Relaxed structures from a DFT study of HI adsorbed on bare NiAl(110)

They can include metastable forms and reference structures, such as a clean host or a free molecule. Learned potentials proposed many of the starting structures, and made any amorphous part.

A slab (Al32HINi32), relaxed in r2SCAN+rVV10 with the first 32 atoms held:
66
Lattice="11.4299 0 0 -5.7149 8.0822 0 0 0 23" pbc="T T F"
Al 1.429 0 5
Al 4.286 0 5
Al 7.144 0 5
Al 10.001 0 5
Ni 0 2.021 5
Ni 2.857 2.021 5
Ni 5.715 2.021 5
Ni 8.572 2.021 5
Al -1.429 4.041 5
Al 1.429 4.041 5
Al 4.286 4.041 5
Al 7.144 4.041 5
Ni -2.857 6.062 5
Ni 0 6.062 5
Ni 2.857 6.062 5
Ni 5.715 6.062 5
Ni 0 0 7.021
Ni 2.857 0 7.021
Ni 5.715 0 7.021
Ni 8.572 0 7.021
Al -1.429 2.021 7.021
Al 1.429 2.021 7.021
Al 4.286 2.021 7.021
Al 7.144 2.021 7.021
Ni -2.857 4.041 7.021
Ni 0 4.041 7.021
Ni 2.857 4.041 7.021
Ni 5.715 4.041 7.021
Al -4.286 6.062 7.021
Al -1.429 6.062 7.021
Al 1.429 6.062 7.021
Al 4.286 6.062 7.021
Al 1.429 0 9.034
Al 4.29 -0.001 9.036
Al 7.14 0 9.034
Al 10.002 0.002 9.035
Ni -0.004 2.025 9.003
Ni 2.859 2.022 9.031
Ni 5.722 2.025 9.004
Ni 8.57 2.018 9.018
Al -1.432 4.041 9.04
Al 7.146 4.042 9.042
Ni -2.856 6.065 9.017
Ni -0.006 6.058 9.005
Ni 2.856 6.061 9.031
Ni 5.72 6.058 9.002
Al 1.445 4.042 9.074
Al 4.27 4.041 9.07
Ni 0.003 0.004 10.942
Ni 2.855 0.005 10.942
Ni -0.019 4.039 10.946
Ni 5.725 4.044 10.948
Ni 0.002 8.08 10.943
Ni 2.855 8.079 10.942
Ni -2.856 4.041 10.952
Al 1.403 2.003 11.104
Al 4.319 1.993 11.099
Al 7.141 2.018 11.148
Al 9.996 2.016 11.141
Ni 2.863 4.043 11.083
Al -4.284 6.065 11.143
Al -1.429 6.067 11.147
Al 1.398 6.081 11.108
Al 4.315 6.091 11.095
I 3.276 4.043 13.891
H 1.915 4.052 14.814

A slab (Al32HINi32), relaxed in r2SCAN+rVV10 with the first 32 atoms held:
66
Lattice="11.4299 0 0 -5.7149 8.0822 0 0 0 23" pbc="T T F"
Al 1.429 0 5
Al 4.286 0 5
Al 7.144 0 5
Al 10.001 0 5
Ni 0 2.021 5
Ni 2.857 2.021 5
Ni 5.715 2.021 5
Ni 8.572 2.021 5
Al -1.429 4.041 5
Al 1.429 4.041 5
Al 4.286 4.041 5
Al 7.144 4.041 5
Ni -2.857 6.062 5
Ni 0 6.062 5
Ni 2.857 6.062 5
Ni 5.715 6.062 5
Ni 0 0 7.021
Ni 2.857 0 7.021
Ni 5.715 0 7.021
Ni 8.572 0 7.021
Al -1.429 2.021 7.021
Al 1.429 2.021 7.021
Al 4.286 2.021 7.021
Al 7.144 2.021 7.021
Ni -2.857 4.041 7.021
Ni 0 4.041 7.021
Ni 2.857 4.041 7.021
Ni 5.715 4.041 7.021
Al -4.286 6.062 7.021
Al -1.429 6.062 7.021
Al 1.429 6.062 7.021
Al 4.286 6.062 7.021
Al 1.437 0 9.018
Al 4.278 0.002 9.045
Ni 2.856 2.026 9.017
Ni 5.707 2.027 9.009
Ni 8.574 2.001 9.047
Al -1.434 4.04 9.024
Al 4.291 4.04 9.022
Al 7.147 4.033 9.024
Al 1.425 4.052 9.023
Ni -2.857 6.063 9.025
Ni -0.018 6.053 9.01
Ni 2.863 6.074 9.046
Ni 0.011 2 9.052
Ni 5.727 6.085 9.062
Al 1.417 8.078 9.056
Al 4.294 8.08 9.063
Ni -0.007 4.047 10.941
Ni 5.712 4.027 10.938
Ni 8.577 4.021 10.94
Ni 2.862 4.055 10.934
Ni 8.531 0.004 10.989
Ni -5.599 8.078 11.032
Ni -2.89 8.077 10.989
Ni -0.045 8.078 10.955
Al 4.287 2.026 11.141
Al 7.106 2.026 11.123
Al -1.426 2.076 11.093
Al 1.463 2.1 11.101
Al 4.295 5.997 11.102
Al 7.177 5.981 11.111
Al 1.39 6.053 11.114
Al -1.438 6.052 11.151
H 1.516 0.331 11.934
I 4.233 8.021 13.215

A slab (Al32HINi32), relaxed in rev-vdW-DF2 with the first 32 atoms held:
66
Lattice="11.5225 0 0 -5.7612 8.1476 0 0 0 23.1863" pbc="T T F"
Al 1.441 0 5.04
Al 4.321 0 5.04
Al 7.202 0 5.04
Al 10.082 0 5.04
Ni 0 2.037 5.04
Ni 2.88 2.037 5.04
Ni 5.761 2.037 5.04
Ni 8.641 2.037 5.04
Al -1.441 4.074 5.04
Al 1.441 4.074 5.04
Al 4.321 4.074 5.04
Al 7.202 4.074 5.04
Ni -2.88 6.111 5.04
Ni 0 6.111 5.04
Ni 2.88 6.111 5.04
Ni 5.761 6.111 5.04
Ni 0 0 7.078
Ni 2.88 0 7.078
Ni 5.761 0 7.078
Ni 8.641 0 7.078
Al -1.441 2.037 7.078
Al 1.441 2.037 7.078
Al 4.321 2.037 7.078
Al 7.202 2.037 7.078
Ni -2.88 4.074 7.078
Ni 0 4.074 7.078
Ni 2.88 4.074 7.078
Ni 5.761 4.074 7.078
Al -4.321 6.111 7.078
Al -1.441 6.111 7.078
Al 1.441 6.111 7.078
Al 4.321 6.111 7.078
Al 1.44 0 9.125
Al 4.324 0 9.115
Al 7.198 0 9.115
Al 10.082 0 9.126
Ni 0 2.032 9.085
Ni 2.883 2.036 9.081
Ni 5.762 2.04 9.085
Ni 8.639 2.036 9.082
Al -1.442 4.073 9.115
Al 1.44 4.074 9.115
Al 4.321 4.075 9.115
Al 7.203 4.075 9.115
Ni -2.878 6.112 9.082
Ni -0.001 6.109 9.085
Ni 2.878 6.112 9.081
Ni 5.762 6.116 9.084
Ni 2.891 0.001 11.034
Ni 5.761 0 11.04
Ni 8.63 0 11.034
Ni -2.881 4.074 11.039
Ni -0.001 4.073 11.035
Ni 2.881 4.074 11.038
Ni 5.762 4.076 11.035
Ni 0.002 0.001 11.089
Al 1.447 2.046 11.232
Al 4.323 2.039 11.248
Al 10.073 2.046 11.235
Al -4.313 6.103 11.235
Al 1.438 6.109 11.248
Al 4.315 6.104 11.232
Al 7.201 2.039 11.25
Al -1.44 6.109 11.25
H 0.005 -0.001 12.919
I 11.493 0.029 14.677

A slab (Al32HINi32), relaxed in vdW-DF2 with the first 32 atoms held:
66
Lattice="11.7522 0 0 -5.8761 8.3101 0 0 0 23.6486" pbc="T T F"
Al 1.469 0 5.141
Al 4.407 0 5.141
Al 7.346 0 5.141
Al 10.283 0 5.141
Ni 0 2.078 5.141
Ni 2.938 2.078 5.141
Ni 5.876 2.078 5.141
Ni 8.814 2.078 5.141
Al -1.469 4.155 5.141
Al 1.469 4.155 5.141
Al 4.407 4.155 5.141
Al 7.346 4.155 5.141
Ni -2.938 6.233 5.141
Ni 0 6.233 5.141
Ni 2.938 6.233 5.141
Ni 5.876 6.233 5.141
Ni 0 0 7.219
Ni 2.938 0 7.219
Ni 5.876 0 7.219
Ni 8.814 0 7.219
Al -1.469 2.078 7.219
Al 1.469 2.078 7.219
Al 4.407 2.078 7.219
Al 7.346 2.078 7.219
Ni -2.938 4.155 7.219
Ni 0 4.155 7.219
Ni 2.938 4.155 7.219
Ni 5.876 4.155 7.219
Al -4.407 6.233 7.219
Al -1.469 6.233 7.219
Al 1.469 6.233 7.219
Al 4.407 6.233 7.219
Al 1.464 0 9.322
Al 4.408 0 9.31
Al 7.344 0 9.31
Al 10.288 0 9.322
Ni 0 2.076 9.251
Ni 2.937 2.076 9.251
Ni 5.877 2.078 9.253
Ni 8.815 2.076 9.251
Al -1.47 4.156 9.309
Al 1.469 4.157 9.309
Al 4.407 4.154 9.309
Al 7.346 4.154 9.309
Ni -2.939 6.234 9.251
Ni -0.001 6.232 9.253
Ni 2.939 6.234 9.251
Ni 5.876 6.234 9.251
Ni 0.001 -0.001 11.329
Ni 2.944 0 11.275
Ni 5.876 0 11.279
Ni 8.807 -0.001 11.275
Ni -2.938 4.154 11.277
Ni -0.001 4.156 11.274
Ni 2.938 4.155 11.277
Ni 5.877 4.153 11.274
Al -1.475 2.085 11.466
Al 1.474 2.085 11.464
Al 4.408 2.078 11.48
Al 7.345 2.078 11.482
Al -4.401 6.224 11.466
Al -1.469 6.231 11.482
Al 1.467 6.231 11.48
Al 4.402 6.225 11.464
H 0.003 0.001 13.521
I 0.005 0.002 15.219

A slab (Al32HINi32), relaxed in RPBE with the first 32 atoms held:
66
Lattice="11.6665 0 0 -5.8332 8.2494 0 0 0 23.4761" pbc="T T F"
Al 1.459 0 5.104
Al 4.375 0 5.104
Al 7.292 0 5.104
Al 10.208 0 5.104
Ni 0 2.063 5.104
Ni 2.916 2.063 5.104
Ni 5.833 2.063 5.104
Ni 8.749 2.063 5.104
Al -1.459 4.125 5.104
Al 1.459 4.125 5.104
Al 4.375 4.125 5.104
Al 7.292 4.125 5.104
Ni -2.916 6.188 5.104
Ni 0 6.188 5.104
Ni 2.916 6.188 5.104
Ni 5.833 6.188 5.104
Ni 0 0 7.166
Ni 2.916 0 7.166
Ni 5.833 0 7.166
Ni 8.749 0 7.166
Al -1.459 2.063 7.166
Al 1.459 2.063 7.166
Al 4.375 2.063 7.166
Al 7.292 2.063 7.166
Ni -2.916 4.125 7.166
Ni 0 4.125 7.166
Ni 2.916 4.125 7.166
Ni 5.833 4.125 7.166
Al -4.375 6.188 7.166
Al -1.459 6.188 7.166
Al 1.459 6.188 7.166
Al 4.375 6.188 7.166
Al 1.458 0 9.237
Al 4.375 0 9.236
Al 7.291 0 9.237
Al 10.208 0 9.236
Ni 0 2.062 9.194
Ni 2.917 2.063 9.194
Ni 5.833 2.063 9.193
Ni 8.75 2.062 9.194
Al -1.458 4.125 9.236
Al 1.458 4.125 9.236
Al 4.375 4.125 9.236
Al 7.292 4.125 9.236
Ni -2.917 6.188 9.194
Ni 0 6.188 9.193
Ni 2.917 6.188 9.194
Ni 5.833 6.188 9.194
Ni 0 0 11.193
Ni 2.917 0 11.19
Ni 5.833 0 11.19
Ni 8.75 0 11.19
Ni -2.917 4.125 11.19
Ni 0 4.125 11.189
Ni 2.916 4.125 11.19
Ni 5.833 4.124 11.189
Al -1.457 2.063 11.361
Al 1.458 2.063 11.362
Al 4.375 2.063 11.363
Al 7.291 2.062 11.363
Al -4.376 6.187 11.362
Al -1.458 6.187 11.363
Al 1.458 6.188 11.363
Al 4.375 6.187 11.362
H 11.629 0.014 14.284
I 11.626 0.011 15.921

A slab (Al32HINi32), relaxed in rev-vdW-DF2 with the first 32 atoms held:
66
Lattice="11.5225 0 0 -5.7612 8.1476 0 0 0 23.1863" pbc="T T F"
Al 1.441 0 5.04
Al 4.321 0 5.04
Al 7.202 0 5.04
Al 10.082 0 5.04
Ni 0 2.037 5.04
Ni 2.88 2.037 5.04
Ni 5.761 2.037 5.04
Ni 8.641 2.037 5.04
Al -1.441 4.074 5.04
Al 1.441 4.074 5.04
Al 4.321 4.074 5.04
Al 7.202 4.074 5.04
Ni -2.88 6.111 5.04
Ni 0 6.111 5.04
Ni 2.88 6.111 5.04
Ni 5.761 6.111 5.04
Ni 0 0 7.078
Ni 2.88 0 7.078
Ni 5.761 0 7.078
Ni 8.641 0 7.078
Al -1.441 2.037 7.078
Al 1.441 2.037 7.078
Al 4.321 2.037 7.078
Al 7.202 2.037 7.078
Ni -2.88 4.074 7.078
Ni 0 4.074 7.078
Ni 2.88 4.074 7.078
Ni 5.761 4.074 7.078
Al -4.321 6.111 7.078
Al -1.441 6.111 7.078
Al 1.441 6.111 7.078
Al 4.321 6.111 7.078
Al 1.449 -0.001 9.125
Al 4.32 0.01 9.108
Ni -0.003 2.027 9.121
Ni 2.886 2.047 9.078
Ni 5.759 2.047 9.082
Ni 8.641 2.026 9.124
Al -1.443 4.073 9.069
Al 1.43 4.074 9.118
Al 4.323 4.072 9.11
Al 7.213 4.074 9.119
Ni -2.869 6.093 9.098
Ni -0.015 6.094 9.092
Ni 2.871 6.122 9.11
Ni 5.778 6.122 9.116
Al 1.432 8.145 9.123
Al 4.322 8.134 9.111
Ni 2.897 0.022 11.045
Ni 5.747 0.021 11.043
Ni 2.865 4.075 11.039
Ni 5.776 4.077 11.041
Al 10.08 2.031 11.14
Ni -2.809 4.08 11.079
Ni -0.071 4.082 11.074
Ni -5.729 8.14 11.076
Ni 2.85 8.13 11.072
Al 1.472 2.055 11.213
Al 7.171 2.057 11.218
Al 4.322 6.036 11.179
Al -4.284 6.097 11.236
Al 1.404 6.095 11.226
Al -1.441 6.181 11.223
Al 4.324 2.055 11.253
H -1.437 3.799 12.048
I 10.083 0.128 13.342

A slab (Al32HINi32), relaxed in vdW-DF2 with the first 32 atoms held:
66
Lattice="11.7522 0 0 -5.8761 8.3101 0 0 0 23.6486" pbc="T T F"
Al 1.469 0 5.141
Al 4.407 0 5.141
Al 7.346 0 5.141
Al 10.283 0 5.141
Ni 0 2.078 5.141
Ni 2.938 2.078 5.141
Ni 5.876 2.078 5.141
Ni 8.814 2.078 5.141
Al -1.469 4.155 5.141
Al 1.469 4.155 5.141
Al 4.407 4.155 5.141
Al 7.346 4.155 5.141
Ni -2.938 6.233 5.141
Ni 0 6.233 5.141
Ni 2.938 6.233 5.141
Ni 5.876 6.233 5.141
Ni 0 0 7.219
Ni 2.938 0 7.219
Ni 5.876 0 7.219
Ni 8.814 0 7.219
Al -1.469 2.078 7.219
Al 1.469 2.078 7.219
Al 4.407 2.078 7.219
Al 7.346 2.078 7.219
Ni -2.938 4.155 7.219
Ni 0 4.155 7.219
Ni 2.938 4.155 7.219
Ni 5.876 4.155 7.219
Al -4.407 6.233 7.219
Al -1.469 6.233 7.219
Al 1.469 6.233 7.219
Al 4.407 6.233 7.219
Ni 2.943 2.092 9.24
Ni 5.873 2.091 9.244
Al 1.482 0.003 9.312
Al 4.407 0.014 9.296
Al 7.332 0.001 9.308
Ni -0.012 2.071 9.309
Ni 8.823 2.069 9.314
Al -1.472 4.158 9.257
Al 1.458 4.158 9.312
Al 4.41 4.159 9.301
Al 7.357 4.157 9.315
Ni -2.929 6.215 9.269
Ni -0.014 6.216 9.264
Ni 2.923 6.247 9.272
Ni 5.899 6.247 9.278
Al 4.41 8.296 9.314
Ni 2.957 0.034 11.28
Ni 5.861 0.033 11.278
Ni -2.867 4.177 11.317
Ni -0.068 4.178 11.309
Ni 2.922 4.164 11.276
Ni 5.891 4.167 11.278
Ni -5.813 8.297 11.302
Ni 2.876 8.287 11.294
Al 1.514 2.105 11.433
Al 7.303 2.109 11.441
Al 10.282 2.052 11.397
Al 4.409 6.172 11.387
Al -1.471 6.326 11.443
Al 4.411 2.106 11.487
Al -4.368 6.223 11.482
Al 1.43 6.221 11.473
H -1.466 3.736 12.259
I 10.292 0.419 13.794

A slab (Al32HINi32), relaxed in RPBE with the first 32 atoms held:
66
Lattice="11.6665 0 0 -5.8332 8.2494 0 0 0 23.4761" pbc="T T F"
Al 1.459 0 5.104
Al 4.375 0 5.104
Al 7.292 0 5.104
Al 10.208 0 5.104
Ni 0 2.063 5.104
Ni 2.916 2.063 5.104
Ni 5.833 2.063 5.104
Ni 8.749 2.063 5.104
Al -1.459 4.125 5.104
Al 1.459 4.125 5.104
Al 4.375 4.125 5.104
Al 7.292 4.125 5.104
Ni -2.916 6.188 5.104
Ni 0 6.188 5.104
Ni 2.916 6.188 5.104
Ni 5.833 6.188 5.104
Ni 0 0 7.166
Ni 2.916 0 7.166
Ni 5.833 0 7.166
Ni 8.749 0 7.166
Al -1.459 2.063 7.166
Al 1.459 2.063 7.166
Al 4.375 2.063 7.166
Al 7.292 2.063 7.166
Ni -2.916 4.125 7.166
Ni 0 4.125 7.166
Ni 2.916 4.125 7.166
Ni 5.833 4.125 7.166
Al -4.375 6.188 7.166
Al -1.459 6.188 7.166
Al 1.459 6.188 7.166
Al 4.375 6.188 7.166
Al 1.468 0 9.243
Al 4.374 0.009 9.226
Ni 8.754 2.049 9.237
Ni -0.006 2.051 9.235
Ni 2.922 2.073 9.187
Ni 5.83 2.073 9.191
Al -1.461 4.122 9.184
Al 1.448 4.125 9.238
Al 4.377 4.125 9.227
Al 7.303 4.123 9.239
Ni -2.905 6.168 9.205
Ni -0.014 6.169 9.2
Ni 2.907 6.199 9.222
Ni 5.849 6.2 9.226
Al 1.449 8.247 9.241
Al 4.377 8.235 9.232
Ni 2.934 0.022 11.196
Ni 5.817 0.021 11.194
Ni -2.836 4.132 11.229
Ni -0.08 4.133 11.224
Ni 2.906 4.129 11.19
Ni 5.844 4.131 11.192
Ni -5.796 8.241 11.23
Ni 2.882 8.232 11.226
Al 1.492 2.083 11.33
Al 7.26 2.084 11.335
Al 10.206 2.052 11.285
Al 4.376 6.121 11.31
Al 1.419 6.171 11.346
Al -1.459 6.257 11.343
Al 4.378 2.081 11.372
Al -4.336 6.172 11.354
H -1.456 3.813 12.19
I 10.21 0.14 13.524
